Relaxed structures: Fm-3m CdF2(111) on R-3m KLuS2(0001)

2 cells of CdF2(111) on 2 of KLuS2(0001), with [10-1] along [11-20]; the film is strained by +3.3% and +3.3% in the plane and −3.8% along its normal. The learned potential PET-MAD placed the film on the substrate, for up to three pairs of terminations. DFT then relaxed up to 6 Å on each side of the interface, with the rest of the substrate held and the rest of the film rigid, and the same atoms of each slab alone.

The interface (12 Cd, 24 F, 6 K, 6 Lu and 12 S atoms), relaxed in r2SCAN+rVV10:
60
Lattice="-1.9641 3.4019 0 -5.8923 -3.4019 0 0 0 53.76" pbc="T T F"
K -3.948 -0.014 7.164
S -1.962 -1.132 9.034
S -5.898 -1.136 9.053
Lu -3.949 -2.278 10.515
Lu -1.952 1.14 10.491
S -3.921 0.005 11.966
S -0.009 -0.005 11.97
K -5.892 -1.134 14.097
K -1.964 -1.134 14.097
S -3.928 -2.268 16.272
S -1.964 1.134 16.272
Lu -3.928 0 17.723
Lu 0 0 17.723
S -5.892 -1.134 19.174
S -1.964 -1.134 19.174
K -3.928 -2.268 21.349
K -1.964 1.134 21.349
S -7.848 0.003 23.514
S -3.927 -0.001 23.524
Lu -5.905 -1.144 24.994
Lu -3.909 2.277 24.982
S -5.896 1.129 26.4
S -1.956 1.136 26.414
K -3.928 -0.005 28.364
F -2.042 -1.157 30.061
F -5.7 -1.12 30.252
Cd -1.804 1.102 30.91
Cd -5.821 1.114 31
F -7.797 -0.084 31.584
F -3.781 0.072 31.658
F -5.82 1.125 33.208
F -1.811 1.12 33.192
Cd -7.749 -0.026 33.924
Cd -3.81 -0.002 33.928
F -5.775 -1.134 34.628
F -3.819 2.247 34.612
F -7.743 -0.01 36.173
F -3.815 -0.01 36.173
Cd -5.779 -1.144 36.894
Cd -3.814 2.258 36.894
F -5.779 1.124 37.617
F -1.851 1.124 37.617
F -5.779 -1.144 39.16
F -3.815 2.258 39.16
Cd -5.779 1.124 39.882
Cd -1.85 1.124 39.882
F -7.743 -0.01 40.605
F -3.815 -0.01 40.605
F -5.78 1.125 42.137
F -1.851 1.125 42.137
Cd -7.743 -0.009 42.864
Cd -3.815 -0.009 42.864
F -5.779 -1.144 43.57
F -3.815 2.258 43.57
F -7.746 -0.009 45.115
F -3.818 -0.009 45.115
Cd -5.782 -1.145 45.85
Cd -3.818 2.257 45.85
F -5.78 1.125 46.553
F -1.852 1.125 46.553

The strained slab of Fm-3m CdF2(111) alone (12 Cd and 24 F atoms), relaxed in r2SCAN+rVV10:
36
Lattice="-1.9641 3.4019 0 -5.8923 -3.4019 0 0 0 30.24" pbc="T T F"
F -5.776 -1.145 6.972
F -3.811 2.258 6.972
Cd -5.775 1.124 7.676
Cd -1.847 1.123 7.676
F -7.74 -0.011 8.386
F -3.812 -0.01 8.387
F -5.775 1.123 9.939
F -1.847 1.122 9.938
Cd -7.74 -0.012 10.649
Cd -3.811 -0.011 10.65
F -5.775 -1.146 11.364
F -3.812 2.256 11.364
F -7.739 -0.011 12.904
F -3.811 -0.011 12.904
Cd -5.775 -1.144 13.626
Cd -3.811 2.258 13.626
F -5.775 1.123 14.348
F -1.847 1.123 14.348
F -5.775 -1.145 15.892
F -3.811 2.257 15.892
Cd -5.775 1.124 16.614
Cd -1.847 1.124 16.614
F -7.74 -0.011 17.336
F -3.811 -0.011 17.336
F -5.776 1.124 18.868
F -1.848 1.124 18.868
Cd -7.739 -0.01 19.595
Cd -3.811 -0.01 19.595
F -5.776 -1.144 20.301
F -3.811 2.258 20.301
F -7.743 -0.01 21.846
F -3.815 -0.01 21.846
Cd -5.779 -1.146 22.582
Cd -3.815 2.256 22.582
F -5.777 1.124 23.285
F -1.849 1.124 23.285
